Relaxed crystal structures

Ga2O3 (C2/m), relaxed in PBE:
{"group": "C2/m", "cell": {"a": 12.457, "b": 3.083, "c": 5.877, "beta": 103.7}, "sites": [["Ga", "4i", 0.0899, 0, 0.2947], ["Ga", "4i", 0.3415, 0, 0.1859], ["O", "4i", 0.1635, 0, 0.6091], ["O", "4i", 0.1737, 0, 0.0643], ["O", "4i", 0.4961, 0, 0.7567]]}

GaAlO3 (R3c), relaxed in PBE:
{"group": "R3c", "cell": {"a": 4.933, "c": 13.336}, "sites": [["Ga", "6a", 0, 0, 0.356], ["Al", "6a", 0, 0, 0.1467], ["O", "18b", 0.2944, 0.9807, 0.2444]]}

ScGaO3 (R3c), relaxed in PBE:
{"group": "R3c", "cell": {"a": 5.22, "c": 13.945}, "sites": [["Ga", "6a", 0, 0, 0.353], ["Sc", "6a", 0, 0, 0.1396], ["O", "18b", 0.3114, 0.0213, 0.2479]]}

GaBO3 (C2/c), relaxed in PBE:
{"group": "C2/c", "cell": {"a": 8.788, "b": 8.415, "c": 4.65, "beta": 102.85}, "sites": [["Ga", "4e", 0, 0.8956, 0.25], ["Ga", "4e", 0, 0.3082, 0.25], ["B", "8f", 0.2993, 0.0829, 0.2104], ["O", "8f", 0.1243, 0.092, 0.1458], ["O", "8f", 0.3744, 0.2227, 0.3648], ["O", "8f", 0.3489, 0.0566, 0.916]]}

GaAlO3 (R-3), relaxed in PBE:
{"group": "R-3", "cell": {"a": 4.929, "c": 13.4}, "sites": [["Ga", "6c", 0, 0, 0.3594], ["Al", "6c", 0, 0, 0.1512], ["O", "18f", 0.3102, 0.0109, 0.2469]]}

ScGaO3 (R-3), relaxed in PBE:
{"group": "R-3", "cell": {"a": 5.21, "c": 13.991}, "sites": [["Ga", "6c", 0, 0, 0.3524], ["Sc", "6c", 0, 0, 0.1411], ["O", "18f", 0.2954, 0.9862, 0.2525]]}
